Relaxed structures: Pa-3 RuS2(100) on R-3c LaAlO3(01-12)

1 cell of RuS2(100) on 1 of LaAlO3(01-12), with [001] along [01-1-1]; the film is strained by −4.8% and −5.0% in the plane and +1.8% along its normal. The learned potential PET-MAD placed the film on the substrate, for up to three pairs of terminations. DFT then relaxed up to 6 Å on each side of the interface, with the rest of the substrate held and the rest of the film rigid, and the same atoms of each slab alone.

The interface (10 Al, 10 La, 30 O, 16 Ru and 32 S atoms), relaxed in r2SCAN+rVV10:
98
Lattice="5.3394 0 0 0 5.3496 0 0 0 56" pbc="T T F"
O 5.307 0.325 6.918
La 5.307 2.429 7.19
O 1.272 3.896 8.71
O 3.967 3.921 8.701
Al 5.299 5.266 8.71
O 1.316 1.389 8.951
O 3.975 1.41 8.954
Al 2.634 2.71 9.035
La 2.624 0.03 10.65
O 5.309 5.194 10.681
La 5.296 2.684 10.775
O 2.642 2.849 10.803
O 3.899 1.262 12.523
O 1.229 1.413 12.523
Al 5.309 0 12.629
Al 2.639 2.675 12.629
O 4.049 3.937 12.735
O 1.38 4.087 12.735
La 2.644 0 14.519
O 5.314 0.15 14.519
O 2.644 2.524 14.519
La 5.314 2.675 14.519
O 1.239 3.937 16.302
O 3.909 4.087 16.302
Al 5.319 0 16.408
Al 2.649 2.675 16.408
O 1.39 1.262 16.515
O 4.06 1.413 16.515
La 2.654 0 18.298
La 5.324 2.675 18.298
O 2.654 2.825 18.298
O 5.324 5.199 18.298
O 3.919 1.262 20.081
O 1.249 1.413 20.081
Al 5.327 0.006 20.204
Al 2.657 2.674 20.167
O 4.063 3.947 20.302
O 1.393 4.093 20.306
O 2.643 2.503 22.017
La 0 2.676 22.035
O 5.335 0.167 22.138
La 2.66 5.338 22.172
Al 2.672 2.659 23.785
O 3.998 3.967 23.825
O 1.347 3.981 23.874
Al 5.305 0.049 24.112
O 1.337 1.421 24.127
O 4.023 1.451 24.095
La 0.033 2.826 25.591
O 5.18 5 25.965
S 1.877 0.051 27.77
S 4.448 1.62 27.98
Ru 5.122 4.906 28.497
Ru 2.419 2.207 28.636
S 0.325 2.812 29.181
S 3.009 4.325 29.167
S 0.295 0.123 30.641
S 2.96 1.638 30.706
Ru 5.038 2.231 31.369
Ru 2.372 4.907 31.358
S 1.775 2.82 32.045
S 4.454 4.316 32.028
S 1.768 0.139 33.555
S 4.439 1.646 33.552
Ru 2.354 2.231 34.221
Ru 5.025 4.908 34.221
S 0.269 2.818 34.89
S 2.941 4.322 34.893
S 0.268 0.143 36.412
S 2.942 1.647 36.41
Ru 5.025 2.23 37.081
Ru 2.351 4.905 37.081
S 1.769 2.814 37.749
S 4.436 4.32 37.75
S 1.768 0.139 39.273
S 4.439 1.646 39.27
Ru 2.354 2.231 39.94
Ru 5.025 4.908 39.94
S 0.269 2.818 40.608
S 2.941 4.322 40.611
S 0.268 0.143 42.13
S 2.942 1.647 42.128
Ru 5.025 2.23 42.799
Ru 2.351 4.905 42.799
S 1.769 2.814 43.468
S 4.436 4.32 43.468
S 1.773 0.143 44.988
S 4.442 1.643 44.987
Ru 2.357 2.241 45.668
Ru 5.028 4.895 45.666
S 0.292 2.816 46.35
S 2.964 4.319 46.351
S 0.332 0.137 47.852
S 3.005 1.647 47.853
Ru 5.108 2.251 48.406
Ru 2.434 4.879 48.406
S 1.848 2.776 49.201
S 4.516 4.356 49.198

The strained slab of Pa-3 RuS2(100) alone (16 Ru and 32 S atoms), relaxed in r2SCAN+rVV10:
48
Lattice="5.3394 0 0 0 5.3496 0 0 0 34.56" pbc="T T F"
S 1.831 0.104 6.575
S 4.501 1.718 6.575
Ru 2.425 2.247 7.374
Ru 5.095 4.925 7.374
S 0.32 2.822 7.948
S 2.989 4.349 7.949
S 0.28 0.162 9.439
S 2.95 1.66 9.439
Ru 5.018 2.244 10.127
Ru 2.348 4.927 10.127
S 1.762 2.837 10.806
S 4.431 4.334 10.806
S 1.754 0.156 12.326
S 4.425 1.663 12.323
Ru 2.34 2.248 12.992
Ru 5.011 4.925 12.992
S 0.255 2.835 13.661
S 2.927 4.339 13.664
S 0.254 0.16 15.183
S 2.928 1.664 15.181
Ru 5.011 2.248 15.852
Ru 2.337 4.922 15.851
S 1.755 2.831 16.52
S 4.422 4.337 16.52
S 1.754 0.156 18.044
S 4.425 1.663 18.041
Ru 2.34 2.248 18.71
Ru 5.011 4.925 18.711
S 0.255 2.835 19.379
S 2.927 4.339 19.382
S 0.254 0.16 20.901
S 2.928 1.664 20.899
Ru 5.011 2.248 21.57
Ru 2.337 4.922 21.57
S 1.755 2.831 22.239
S 4.422 4.337 22.239
S 1.759 0.16 23.759
S 4.428 1.66 23.758
Ru 2.343 2.258 24.439
Ru 5.014 4.912 24.437
S 0.278 2.833 25.12
S 2.95 4.336 25.122
S 0.318 0.154 26.622
S 2.991 1.664 26.624
Ru 5.094 2.268 27.177
Ru 2.42 4.896 27.177
S 1.834 2.793 27.972
S 4.502 4.373 27.969
